Relaxed surfaces of AgSr2As2O8 (C2/m)

Miller indices refer to the conventional cell with roughly a = 12.2 Å, b = 5.5 Å, c = 6.8 Å, beta = 107.5°. A slab's termination, or an adsorbate's site, needn't be the most stable one. Unless it was free, the lattice is the bulk crystal's, which may come from another functional.

A (001) slab (4 Ag, 8 As, 32 O and 8 Sr atoms), relaxed in RPBE:
52
Lattice="6.7989 0 0 -2.0392 10.1015 0 0 0 27.2393" pbc="T T F"
O -0.766 4.307 7.614
O 1.59 2.649 7.849
O 1.005 8.697 7.773
O 3.7 7.567 7.9
Sr 3.425 1.223 8.502
As 0.146 3.209 8.528
Sr -0.887 6.643 8.451
As 2.303 8.062 8.692
O 5.883 1.874 9.002
O 1.538 6.828 9.697
O 2.639 9.366 9.85
Ag 6.699 0.067 10.032
O 0.48 4.046 10.056
Ag 2.459 4.892 10.297
O 1.917 0.773 10.451
O 4.47 5.715 10.578
O -1.24 8.239 10.71
O 3.398 2.996 11.064
As 4.817 7.014 11.708
As 2.359 1.796 11.806
Sr 5.743 3.818 12.142
Sr 1.158 8.473 12.089
O 1.007 2.418 12.629
O 3.453 7.511 12.584
O -0.714 6.406 12.679
O 3.257 0.827 12.877
O 3.707 4.665 14.363
O 5.957 3.074 14.61
O -1.16 9.188 14.56
O 1.471 8.083 14.655
Sr 1.221 1.675 15.097
Sr 3.766 7.121 15.15
As 4.604 3.697 15.433
As 0.108 8.58 15.531
O 3.566 2.496 16.175
O -0.635 7.355 16.529
O 0.454 9.879 16.662
O 5.047 4.719 16.788
Ag 4.505 0.6 16.942
O 6.483 1.447 17.183
Ag 0.265 5.425 17.208
O 2.285 6.227 17.39
O 3.386 8.766 17.542
O 1.08 3.619 18.237
As 2.622 7.532 18.547
As 0.019 2.284 18.712
Sr 3.539 4.269 18.737
Sr -0.988 8.95 18.788
O 1.225 8.027 19.34
O 5.374 2.844 19.39
O 3.919 6.896 19.467
O 0.931 1.185 19.625

A (001) slab with N added as an adsorbate (4 Ag, 8 As, 1 N, 32 O and 8 Sr atoms, net moment 1 μB), relaxed in RPBE with the first 34 atoms held:
53
Lattice="6.7989 0 0 -2.0392 10.1015 0 0 0 27.2393" pbc="T T F"
O -0.766 4.307 6.364
O 1.005 8.697 6.523
O 1.59 2.649 6.599
O 3.7 7.567 6.65
Sr -0.887 6.643 7.201
Sr 3.425 1.223 7.252
As 0.146 3.209 7.278
As 2.303 8.062 7.442
O 5.883 1.874 7.752
O 1.538 6.828 8.447
O 2.639 9.366 8.6
Ag 6.699 0.067 8.782
O 0.48 4.046 8.806
Ag 2.459 4.892 9.047
O 1.917 0.773 9.201
O 4.47 5.715 9.328
O -1.24 8.239 9.46
O 3.398 2.996 9.814
As 4.817 7.014 10.458
As 2.359 1.796 10.556
Sr 1.158 8.473 10.839
Sr 5.743 3.818 10.892
O 3.453 7.511 11.334
O 1.007 2.418 11.379
O -0.714 6.406 11.429
O 3.257 0.827 11.627
O 3.707 4.665 13.113
O -1.16 9.188 13.31
O 5.957 3.074 13.36
O 1.471 8.083 13.405
Sr 1.221 1.675 13.847
Sr 3.766 7.121 13.9
As 4.604 3.697 14.183
As 0.108 8.58 14.281
O 3.552 2.485 14.888
O -0.642 7.394 15.29
O 0.459 9.891 15.408
O 5.122 4.642 15.559
Ag 4.546 0.622 15.723
Ag 0.412 5.299 15.863
O -0.223 1.498 16.082
O 2.428 6.111 16.286
O 3.399 8.736 16.272
As 0.262 2.746 17.221
As 2.679 7.523 17.316
Sr -0.944 8.791 17.428
Sr 3.912 4.518 17.724
O 1.274 7.994 18.111
O 5.768 3.09 18.256
O 4.026 7.022 18.281
O 1.303 1.159 18.599
O 2.49 2.837 19.211
N 2.269 1.617 19.332

A (001) slab (4 Ag, 8 As, 32 O and 8 Sr atoms), relaxed in r2SCAN with the first 16 atoms held:
52
Lattice="6.5995 0 0 -2.1714 9.8699 0 0 0 26.8329" pbc="T T F"
As 2.345 1.913 11.634
As 4.559 6.848 11.634
Sr 5.331 3.536 12.01
Sr 0.946 8.471 12.01
O 0.982 2.526 12.37
O 3.196 7.461 12.37
O 3.476 1.407 12.764
O -0.91 6.342 12.764
O 3.446 4.384 14.069
O -0.939 9.319 14.069
O -0.659 3.265 14.463
O 1.555 8.2 14.463
Sr 1.591 2.255 14.822
Sr 3.805 7.19 14.822
As 4.578 3.878 15.199
As 0.192 8.813 15.199
O 5.151 3.404 7.779
O 0.766 8.338 7.779
O 1.22 2.336 8.048
O 3.433 7.27 8.048
Sr 3.433 1.486 8.542
Sr -0.953 6.421 8.542
As -0.146 2.975 8.738
As 2.068 7.909 8.738
O 0.214 4.367 9.698
O 2.429 9.302 9.697
O 5.748 1.898 9.899
O 1.362 6.833 9.899
Ag 2.214 4.929 10.19
Ag 4.428 9.864 10.189
O 2.022 0.586 10.602
O 3.11 3.031 10.585
O 4.236 5.521 10.602
O -1.276 7.966 10.585
O 2.686 0.27 16.231
O 3.812 2.76 16.248
O 4.9 5.205 16.231
O -0.573 7.695 16.248
Ag 4.708 0.863 16.643
Ag 0.323 5.798 16.643
O 1.174 3.893 16.934
O 3.389 8.828 16.934
O 0.108 1.424 17.135
O 2.322 6.359 17.136
As 0.468 2.816 18.095
As 2.683 7.752 18.095
Sr 3.49 4.305 18.291
Sr -0.896 9.24 18.291
O 5.702 3.455 18.785
O 1.317 8.391 18.785
O 1.771 2.387 19.054
O 3.985 7.323 19.054

A (001) slab (4 Ag, 8 As, 32 O and 8 Sr atoms), relaxed in r2SCAN with the first 26 atoms held:
52
Lattice="6.5995 0 0 -2.1714 9.8699 0 0 0 26.8329" pbc="T T F"
O 5.151 3.404 6.529
O 0.766 8.338 6.529
O 1.22 2.336 6.798
O 3.433 7.27 6.798
Sr 3.433 1.486 7.292
Sr -0.953 6.421 7.292
As -0.146 2.975 7.488
As 2.068 7.909 7.488
O 0.214 4.367 8.448
O 2.429 9.302 8.447
O 5.748 1.898 8.649
O 1.362 6.833 8.649
Ag 2.214 4.929 8.94
Ag 4.428 9.864 8.939
O 3.11 3.031 9.335
O -1.276 7.966 9.335
O 2.022 0.586 9.352
O 4.236 5.521 9.352
As 2.345 1.913 10.384
As 4.559 6.848 10.384
Sr 5.331 3.536 10.76
Sr 0.946 8.471 10.76
O 0.982 2.526 11.12
O 3.196 7.461 11.12
O 3.476 1.407 11.514
O -0.91 6.342 11.514
O 3.436 4.327 12.781
O -0.932 9.351 12.798
O -0.649 3.282 13.213
O 1.582 8.281 13.203
Sr 1.643 2.419 13.585
Sr 3.852 7.374 13.582
As 4.607 3.959 13.922
As 0.237 8.937 13.925
O 2.728 0.418 14.927
O 4.929 5.361 14.851
O -0.515 7.84 15.017
O 3.88 2.917 15.078
Ag 0.348 5.923 15.326
Ag 4.756 1.026 15.456
O 1.183 4.017 15.594
O 3.425 8.979 15.691
O 2.334 6.516 15.835
O 0.146 1.565 16.116
As 2.699 7.884 16.822
As 0.54 3.06 16.894
Sr 3.573 4.551 17.049
Sr -0.879 9.318 17.03
O -0.801 3.786 17.543
O 1.358 8.54 17.537
O 3.997 7.394 17.764
O 1.872 2.787 17.862

A (001) slab with CO added as an adsorbate (4 Ag, 8 As, 1 C, 33 O and 8 Sr atoms), relaxed in r2SCAN with the first 26 atoms held:
54
Lattice="6.5995 0 0 -2.1714 9.8699 0 0 0 26.8329" pbc="T T F"
O 5.151 3.404 6.529
O 0.766 8.338 6.529
O 1.22 2.336 6.798
O 3.433 7.27 6.798
Sr 3.433 1.486 7.292
Sr -0.953 6.421 7.292
As -0.146 2.975 7.488
As 2.068 7.909 7.488
O 0.214 4.367 8.448
O 2.429 9.302 8.447
O 5.748 1.898 8.649
O 1.362 6.833 8.649
Ag 2.214 4.929 8.94
Ag 4.428 9.864 8.939
O 3.11 3.031 9.335
O -1.276 7.966 9.335
O 2.022 0.586 9.352
O 4.236 5.521 9.352
As 2.345 1.913 10.384
As 4.559 6.848 10.384
Sr 5.331 3.536 10.76
Sr 0.946 8.471 10.76
O 0.982 2.526 11.12
O 3.196 7.461 11.12
O 3.476 1.407 11.514
O -0.91 6.342 11.514
O 3.456 4.443 12.814
O -0.957 9.234 12.783
O -0.629 3.361 13.199
O 1.559 8.198 13.215
Sr 1.636 2.444 13.581
Sr 3.857 7.336 13.585
As 4.626 4.008 13.933
As 0.215 8.875 13.924
O 2.708 0.419 14.836
O 3.869 2.89 14.998
O 4.949 5.343 14.954
O -0.502 7.846 15.096
Ag 4.726 0.97 15.296
Ag 0.376 5.96 15.497
O 3.375 8.929 15.582
O 1.206 4.036 15.721
O 0.105 1.579 15.782
O 2.363 6.49 16.211
As 0.465 2.915 16.814
As 2.753 8.017 16.923
Sr -0.801 9.525 17.049
Sr 3.482 4.327 17.053
O 5.73 3.555 17.553
O 1.411 8.751 17.561
O 1.751 2.373 17.746
O 4.089 7.829 17.909
C 3.712 5.674 19.695
O 3.93 6.195 20.666

A (001) slab with H added as an adsorbate (4 Ag, 8 As, 1 H, 32 O and 8 Sr atoms, net moment 1 μB), relaxed in r2SCAN with the first 26 atoms held:
53
Lattice="6.5995 0 0 -2.1714 9.8699 0 0 0 26.8329" pbc="T T F"
O 5.151 3.404 6.529
O 0.766 8.338 6.529
O 1.22 2.336 6.798
O 3.433 7.27 6.798
Sr 3.433 1.486 7.292
Sr -0.953 6.421 7.292
As -0.146 2.975 7.488
As 2.068 7.909 7.488
O 0.214 4.367 8.448
O 2.429 9.302 8.447
O 5.748 1.898 8.649
O 1.362 6.833 8.649
Ag 2.214 4.929 8.94
Ag 4.428 9.864 8.939
O 3.11 3.031 9.335
O -1.276 7.966 9.335
O 2.022 0.586 9.352
O 4.236 5.521 9.352
As 2.345 1.913 10.384
As 4.559 6.848 10.384
Sr 5.331 3.536 10.76
Sr 0.946 8.471 10.76
O 0.982 2.526 11.12
O 3.196 7.461 11.12
O 3.476 1.407 11.514
O -0.91 6.342 11.514
O 3.445 4.264 12.629
O -0.877 9.294 12.793
O -0.567 3.585 13.228
O 1.653 8.295 13.252
Sr 1.668 2.547 13.537
Sr 3.965 7.515 13.574
As 4.575 4.091 13.859
As 0.296 8.958 13.947
O 2.802 0.514 14.835
O 3.936 2.904 14.945
O 4.588 5.46 14.857
O -0.441 7.978 15.135
Ag 4.818 1.018 15.315
Ag 0.406 6.036 15.424
O 0.186 1.691 15.705
O 1.34 4.147 15.711
O 3.405 8.885 15.872
As 0.555 3.031 16.748
Sr 3.564 4.344 16.989
Sr -0.657 9.801 16.988
As 2.777 8.252 17.326
O 2.819 6.609 17.372
O -0.788 3.624 17.508
O 1.805 2.42 17.702
O 1.415 9.015 17.858
O 4.071 8.841 18.45
H 3.654 9.1 19.279

A (001) slab (4 Ag, 8 As, 32 O and 8 Sr atoms), relaxed in HSE06+D4 with the first 26 atoms held:
52
Lattice="6.5995 0 0 -2.1714 9.8699 0 0 0 26.8329" pbc="T T F"
O 5.151 3.404 6.529
O 0.766 8.338 6.529
O 1.22 2.336 6.798
O 3.433 7.27 6.798
Sr 3.433 1.486 7.292
Sr -0.953 6.421 7.292
As -0.146 2.975 7.488
As 2.068 7.909 7.488
O 0.214 4.367 8.448
O 2.429 9.302 8.447
O 5.748 1.898 8.649
O 1.362 6.833 8.649
Ag 2.214 4.929 8.94
Ag 4.428 9.864 8.939
O 3.11 3.031 9.335
O -1.276 7.966 9.335
O 2.022 0.586 9.352
O 4.236 5.521 9.352
As 2.345 1.913 10.384
As 4.559 6.848 10.384
Sr 5.331 3.536 10.76
Sr 0.946 8.471 10.76
O 0.982 2.526 11.12
O 3.196 7.461 11.12
O 3.476 1.407 11.514
O -0.91 6.342 11.514
O 3.416 4.336 12.744
O -0.955 9.365 12.759
O -0.67 3.338 13.189
O 1.566 8.348 13.182
Sr 1.639 2.539 13.553
Sr 3.848 7.499 13.554
As 4.596 4.037 13.885
As 0.225 9.019 13.888
O 2.713 0.525 14.839
O 4.913 5.463 14.758
O -0.506 7.942 15.001
O 3.895 3.023 15.071
Ag 0.32 6.017 15.275
Ag 4.729 1.127 15.413
O 1.109 4.101 15.514
O 3.365 9.08 15.623
O 2.286 6.611 15.838
O 0.087 1.665 16.152
As 0.5 3.185 16.85
As 2.654 8.003 16.772
Sr 3.552 4.659 17.006
Sr -0.924 9.403 16.983
O -0.822 3.942 17.491
O 1.324 8.677 17.479
O 3.96 7.552 17.712
O 1.843 2.969 17.806

A (001) slab with H added as an adsorbate (4 Ag, 8 As, 1 H, 32 O and 8 Sr atoms, net moment 1 μB), relaxed in HSE06+D4 with the first 26 atoms held:
53
Lattice="6.5995 0 0 -2.1714 9.8699 0 0 0 26.8329" pbc="T T F"
O 5.151 3.404 6.529
O 0.766 8.338 6.529
O 1.22 2.336 6.798
O 3.433 7.27 6.798
Sr 3.433 1.486 7.292
Sr -0.953 6.421 7.292
As -0.146 2.975 7.488
As 2.068 7.909 7.488
O 0.214 4.367 8.448
O 2.429 9.302 8.447
O 5.748 1.898 8.649
O 1.362 6.833 8.649
Ag 2.214 4.929 8.94
Ag 4.428 9.864 8.939
O 3.11 3.031 9.335
O -1.276 7.966 9.335
O 2.022 0.586 9.352
O 4.236 5.521 9.352
As 2.345 1.913 10.384
As 4.559 6.848 10.384
Sr 5.331 3.536 10.76
Sr 0.946 8.471 10.76
O 0.982 2.526 11.12
O 3.196 7.461 11.12
O 3.476 1.407 11.514
O -0.91 6.342 11.514
O 3.421 4.266 12.558
O -0.899 9.339 12.751
O -0.596 3.661 13.2
O 1.62 8.358 13.231
Sr 1.638 2.652 13.507
Sr 3.939 7.637 13.55
As 4.538 4.168 13.796
As 0.272 9.047 13.907
O 2.795 0.617 14.754
O 4.521 5.556 14.75
O 3.924 3.004 14.908
O -0.454 8.104 15.118
Ag 4.795 1.134 15.238
Ag 0.359 6.129 15.345
O 0.145 1.796 15.664
O 1.304 4.243 15.65
O 3.354 9.024 15.775
As 0.515 3.142 16.685
Sr 1.539 0.074 16.93
Sr 3.531 4.474 16.906
As 2.778 8.384 17.237
O 2.848 6.748 17.272
O 5.773 3.75 17.425
O 1.761 2.543 17.642
O 1.418 9.124 17.791
O 4.074 8.98 18.337
H 3.671 9.236 19.171
